Relaxed structures from a DFT study of these cases:
- an inhibitor layer of chlorotrimethylsilane (bound by SiMe3Cl + H* → SiC3H9* + HCl) on amorphous Al2O3 with 7.2 OH per nm²
- a full inhibitor layer of chlorotrimethylsilane (bound by SiMe3Cl + H* → SiC3H9* + HCl) on amorphous Al2O3 with 7.2 OH per nm²

They can include metastable forms and reference structures, such as a clean host or a free molecule. Learned potentials proposed many of the starting structures, and made any amorphous part.

A slab (Al36H14O61), relaxed in r2SCAN+rVV10 with the first 52 atoms held:
111
Lattice="10.3634 0 0 -0.0736 10.699 0 0 0 27.5" pbc="T T F"
H 0.559 4.656 6
H 9.607 0.713 6.199
H 5.632 10.403 6.731
O 0.467 5.129 6.829
O 9.748 10.666 6.761
H 9.216 6.821 7.071
O 5.081 10.394 7.52
H 5.85 3.325 7.611
H 1.074 0.032 7.696
O 8.667 6.339 7.703
O 9.895 2.857 7.856
O 7.309 9.059 7.923
O 7.394 1.112 8.008
O 5.21 2.731 8.013
O 2.407 3.369 8.13
Al 9.449 4.684 8.081
Al 1.776 5.05 8.104
O 2.843 6.349 8.106
Al 8.641 10.293 8.097
O 1.708 0.529 8.281
Al 1.059 2.227 8.485
Al 5.694 1.061 8.626
O 7.882 4.029 8.639
O 9.609 8.793 8.656
Al 8.473 2.212 8.85
Al 5.698 9.097 8.78
Al 8.071 7.672 8.858
O 3.776 9.044 9.201
Al 3.864 3.176 9.336
O 0.419 4.942 9.326
O 9.387 0.712 9.424
Al 3.141 7.388 9.432
O 4.031 1.361 9.509
O 6.329 7.542 9.528
Al 2.936 10.63 9.5
O 5.972 10.427 9.972
Al 6.879 4.149 10.114
O 0.801 2.328 10.245
O 5.134 4.168 10.174
Al 10.305 8.272 10.16
O 1.593 7.613 10.329
O 9.011 7.104 10.36
O 7.605 2.534 10.503
O 2.728 4.054 10.619
Al 0.226 0.58 10.739
O 4.096 6.629 10.674
Al 0.954 4.024 10.781
O 1.936 10.629 10.955
O 7.274 5.504 11.122
Al 5.875 6.843 11.183
O 9.971 9.604 11.252
Al 4.009 4.947 11.604
Al 5.886 10.123 11.643
Al 8.892 5.933 11.701
O 10.055 4.546 11.953
Al 8.015 1.818 12.089
Al 1.988 7.267 12.083
O 9.744 1.33 12.209
O 6.37 8.45 12.192
O 4.387 10.534 12.502
O 6.89 0.553 12.576
O 2.476 5.65 12.569
O 5.235 5.971 12.621
O 0.266 7.421 12.663
Al 2.551 10.397 12.688
O 4.512 3.569 12.771
Al 10.093 9.123 12.897
O 2.733 8.534 13.063
O 7.631 3.125 13.179
O 2.307 1.427 13.323
O 8.611 5.926 13.511
O 0.876 10.225 13.533
Al 0.395 1.205 13.711
Al 3.492 2.587 13.832
Al 6.011 3.333 13.783
Al 9.672 4.358 13.809
Al 7.061 8.506 13.872
Al 5.34 0.232 14.048
O 8.813 8.616 13.961
O 0.302 2.913 14.345
Al 2.266 5.354 14.312
Al 5.129 6.141 14.325
O 5.07 1.912 14.498
O 0.546 5.51 14.533
Al 9.956 7.037 14.459
H 1.249 3.25 14.659
O 2.62 3.736 14.799
O 6.488 7.145 14.806
O 6.618 9.991 14.788
O 9.391 0.922 14.916
O 6.045 4.715 14.918
O 3.492 6.567 14.879
Al 2.844 8.333 14.933
O 3.881 9.987 14.909
Al 7.641 5.626 15.094
O 0.981 8.042 15.174
O 8.654 4.134 15.342
Al 8.043 10.652 15.655
Al 9.171 2.51 15.863
O 8.854 6.737 15.942
H 3.885 10.053 15.882
H 0.841 8.351 16.077
H 8.57 7.583 16.347
O 7.613 1.558 16.37
O 3 8.611 16.692
O 8.489 9.415 16.789
H 7.019 1.766 17.091
O 10.117 2.458 17.293
H 3.062 7.866 17.288
H 0.365 3.159 17.513
H 8.978 9.664 17.574

A slab (Al36C6H30O61Si2), relaxed in r2SCAN+rVV10 with the first 52 atoms held:
135
Lattice="10.3634 0 0 -0.0736 10.699 0 0 0 27.5" pbc="T T F"
H 0.559 4.656 6
H 9.607 0.713 6.199
H 5.632 10.403 6.731
O 0.467 5.129 6.829
O 9.748 10.666 6.761
H 9.216 6.821 7.071
O 5.081 10.394 7.52
H 5.85 3.325 7.611
H 1.074 0.032 7.696
O 8.667 6.339 7.703
O 9.895 2.857 7.856
O 7.309 9.059 7.923
O 7.394 1.112 8.008
O 5.21 2.731 8.013
O 2.407 3.369 8.13
Al 9.449 4.684 8.081
Al 1.776 5.05 8.104
O 2.843 6.349 8.106
Al 8.641 10.293 8.097
O 1.708 0.529 8.281
Al 1.059 2.227 8.485
Al 5.694 1.061 8.626
O 7.882 4.029 8.639
O 9.609 8.793 8.656
Al 8.473 2.212 8.85
Al 5.698 9.097 8.78
Al 8.071 7.672 8.858
O 3.776 9.044 9.201
Al 3.864 3.176 9.336
O 0.419 4.942 9.326
O 9.387 0.712 9.424
Al 3.141 7.388 9.432
O 4.031 1.361 9.509
O 6.329 7.542 9.528
Al 2.936 10.63 9.5
O 5.972 10.427 9.972
Al 6.879 4.149 10.114
O 0.801 2.328 10.245
O 5.134 4.168 10.174
Al 10.305 8.272 10.16
O 1.593 7.613 10.329
O 9.011 7.104 10.36
O 7.605 2.534 10.503
O 2.728 4.054 10.619
Al 0.226 0.58 10.739
O 4.096 6.629 10.674
Al 0.954 4.024 10.781
O 1.936 10.629 10.955
O 7.274 5.504 11.122
Al 5.875 6.843 11.183
O 9.971 9.604 11.252
Al 4.009 4.947 11.604
Al 5.892 10.121 11.64
Al 8.89 5.933 11.702
O 10.052 4.545 11.954
Al 8.017 1.819 12.087
Al 1.984 7.268 12.083
O 9.745 1.327 12.215
O 6.376 8.448 12.192
O 4.391 10.535 12.488
O 6.891 0.555 12.574
O 2.467 5.647 12.559
O 5.236 5.969 12.621
O 0.262 7.428 12.67
Al 2.556 10.394 12.693
O 4.516 3.565 12.764
Al 10.09 9.13 12.9
O 2.731 8.532 13.061
O 7.637 3.125 13.18
O 2.305 1.432 13.313
O 8.608 5.93 13.514
O 0.88 10.225 13.536
Al 0.404 1.206 13.712
Al 3.491 2.59 13.824
Al 6.014 3.338 13.775
Al 9.666 4.36 13.811
Al 7.059 8.506 13.876
Al 5.338 0.239 14.032
O 8.811 8.637 13.976
Al 2.261 5.357 14.304
Al 5.128 6.139 14.326
O 0.298 2.913 14.352
O 5.073 1.915 14.497
O 0.543 5.509 14.53
Al 9.959 7.038 14.464
H 1.239 3.253 14.669
O 2.625 3.743 14.79
O 6.486 7.146 14.81
O 6.606 9.996 14.78
O 9.414 0.912 14.938
O 6.045 4.713 14.916
O 3.487 6.569 14.852
Al 2.846 8.331 14.934
O 3.849 10.007 14.876
Al 7.639 5.627 15.104
O 0.985 8.043 15.187
O 8.647 4.13 15.345
Al 8.044 10.642 15.645
H 3.774 10.179 15.83
Al 9.181 2.515 15.864
O 8.855 6.74 15.942
H 0.837 8.278 16.112
H 1.889 0.506 16.402
O 7.624 1.55 16.372
H 8.574 7.585 16.352
H 2.839 2.001 16.596
O 3.037 8.538 16.684
O 8.481 9.395 16.778
H 6.888 1.818 16.92
C 2.317 1.204 17.13
O 10.166 2.563 17.253
H 4.11 5.549 17.33
H 5.367 6.764 17.625
H 3.043 0.643 17.725
H 8.618 9.616 17.7
H 1.101 6.297 17.769
C 4.419 6.359 17.996
Si 3.14 7.728 18.088
Si 0.954 1.928 18.195
C 1.458 7.016 18.513
H 0.712 7.814 18.585
H 0.024 10.344 18.623
H 2.155 4.025 18.689
H 4.608 5.926 18.982
C 0.23 0.543 19.235
H 4.622 9.387 19.184
C 1.677 3.25 19.292
C 3.66 8.925 19.427
H 1.47 6.502 19.478
H 2.926 9.726 19.546
H 9.623 0.825 19.649
H 0.904 3.732 19.896
H 2.429 2.842 19.971
H 0.878 0.269 20.071
H 3.767 8.429 20.395
